Relaxed structures: Fm-3m NaI(110) on Cmc21 HfGeTe4(010)

3 cells of NaI(110) on 2 of HfGeTe4(010), with [1-1-2] along [100]; the film is strained by +1.9% and −0.1% in the plane and −0.4% along its normal. The learned potential PET-MAD placed the film on the substrate, for up to three pairs of terminations. DFT then relaxed up to 6 Å on each side of the interface, with the rest of the substrate held and the rest of the film rigid, and the same atoms of each slab alone.

The interface (12 Ge, 12 Hf, 24 I, 24 Na and 48 Te atoms), relaxed in r2SCAN+rVV10:
120
Lattice="7.9606 0 0 0 11.0356 0 0 0 56" pbc="T T F"
Te 0.003 10.693 7.111
Te 3.983 10.693 7.111
Te 0.002 2.099 8.357
Te 3.982 2.099 8.357
Te 1.984 8.017 8.699
Te 5.965 8.017 8.699
Hf 1.988 0.031 9.238
Hf 5.969 0.031 9.238
Te 1.99 4.679 10.364
Te 5.97 4.679 10.364
Ge 3.977 7.636 10.463
Ge 7.958 7.636 10.463
Ge 1.988 2.111 11.141
Ge 5.969 2.111 11.141
Te -0.001 10.209 11.245
Te 3.98 10.209 11.245
Hf 0 5.528 12.365
Hf 3.98 5.528 12.365
Te 0 2.525 12.889
Te 3.98 2.525 12.889
Te 1.99 7.589 13.197
Te 5.97 7.589 13.197
Te 1.99 5.193 14.531
Te 5.97 5.193 14.531
Te 1.99 10.711 15.148
Te 5.97 10.711 15.148
Te 1.99 2.071 16.482
Te 5.97 2.071 16.482
Te 0 8.043 16.79
Te 3.98 8.043 16.79
Hf 0 0.01 17.314
Hf 3.98 0.01 17.314
Te 0 4.68 18.462
Te 3.98 4.68 18.462
Ge 1.99 7.607 18.537
Ge 5.97 7.607 18.537
Ge 0 2.09 19.24
Ge 3.98 2.09 19.24
Te 1.99 10.198 19.314
Te 5.97 10.198 19.314
Hf 1.99 5.528 20.463
Hf 5.97 5.528 20.463
Te 1.99 2.525 20.986
Te 5.97 2.525 20.986
Te 0 7.589 21.294
Te 3.98 7.589 21.294
Te 0 5.193 22.628
Te 3.98 5.193 22.628
Te 0 10.711 23.245
Te 3.98 10.711 23.245
Te 0 2.071 24.579
Te 3.98 2.071 24.579
Te 1.99 8.043 24.887
Te 5.97 8.043 24.887
Hf 1.989 0.011 25.409
Hf 5.971 0.006 25.413
Te 1.979 4.665 26.533
Te 5.974 4.664 26.538
Ge 0.005 7.622 26.632
Ge 3.975 7.627 26.631
Ge 5.961 2.084 27.337
Ge 1.994 2.091 27.35
Te 0.007 10.2 27.412
Te 3.972 10.202 27.413
Hf 3.983 5.541 28.515
Hf 7.951 5.54 28.53
Te 3.986 2.498 29.104
Te 7.948 2.499 29.107
Te 5.977 7.653 29.326
Te 1.988 7.562 29.482
Te 1.996 5.041 30.569
Te 5.943 5.282 30.704
I 3.018 10.375 33.029
I 5.716 2.877 33.173
Na 0.436 1.127 33.256
Na 5.631 8.587 33.263
I 0.289 6.864 33.44
Na 3.056 4.926 33.52
Na 4.293 1.116 35.327
I 1.679 3.01 35.426
Na 6.975 4.857 35.39
Na 1.731 8.671 35.397
I 6.98 10.434 35.438
I 4.361 6.772 35.482
Na 0.329 1.22 37.713
I 5.637 3.05 37.663
Na 2.995 4.901 37.716
I 0.367 6.729 37.72
Na 5.7 8.577 37.72
I 3.012 10.424 37.693
Na 4.332 1.22 39.946
I 1.679 3.059 39.946
Na 6.986 4.898 39.946
I 4.332 6.737 39.946
Na 1.679 8.577 39.946
I 6.986 10.416 39.946
Na 0.352 1.22 42.192
I 5.659 3.059 42.192
Na 3.006 4.898 42.192
I 0.352 6.737 42.192
Na 5.659 8.577 42.192
I 3.006 10.416 42.192
Na 4.332 1.22 44.439
I 1.679 3.059 44.439
Na 6.986 4.898 44.439
I 4.332 6.737 44.439
Na 1.679 8.577 44.439
I 6.986 10.416 44.439
I 5.664 3.058 46.65
I 0.357 6.736 46.65
I 3.011 10.415 46.65
Na 0.362 1.219 46.779
Na 3.016 4.897 46.779
Na 5.669 8.576 46.779
Na 4.343 1.216 48.697
Na 6.997 4.894 48.697
Na 1.69 8.573 48.697
I 1.689 3.052 48.95
I 4.342 6.731 48.95
I 6.996 10.409 48.95

The strained slab of Fm-3m NaI(110) alone (24 I and 24 Na atoms), relaxed in r2SCAN+rVV10:
48
Lattice="7.9606 0 0 0 11.0356 0 0 0 28.8" pbc="T T F"
I 5.665 3.056 6.525
I 0.358 6.735 6.525
I 3.011 10.414 6.525
Na 0.36 1.222 6.798
Na 3.013 4.9 6.798
Na 5.667 8.579 6.798
Na 4.336 1.222 8.689
Na 6.989 4.9 8.689
Na 1.682 8.579 8.689
I 1.681 3.063 8.845
I 4.335 6.742 8.845
I 6.988 10.42 8.845
I 5.656 3.064 11.027
I 0.349 6.743 11.027
I 3.003 10.421 11.027
Na 0.351 1.224 11.075
Na 3.005 4.902 11.075
Na 5.658 8.581 11.075
Na 4.327 1.225 13.27
I 1.673 3.065 13.27
Na 6.98 4.904 13.27
I 4.327 6.743 13.27
Na 1.673 8.582 13.27
I 6.98 10.422 13.27
Na 0.346 1.225 15.517
I 5.653 3.065 15.517
Na 3 4.904 15.517
I 0.346 6.743 15.517
Na 5.653 8.582 15.517
I 3 10.422 15.517
Na 4.327 1.225 17.763
I 1.673 3.065 17.763
Na 6.98 4.904 17.763
I 4.327 6.743 17.763
Na 1.673 8.582 17.763
I 6.98 10.422 17.763
I 5.659 3.063 19.975
I 0.351 6.742 19.975
I 3.005 10.42 19.975
Na 0.356 1.224 20.104
Na 3.01 4.903 20.104
Na 5.663 8.581 20.104
Na 4.337 1.222 22.021
Na 6.991 4.9 22.021
Na 1.684 8.579 22.021
I 1.683 3.058 22.275
I 4.337 6.737 22.275
I 6.99 10.415 22.275
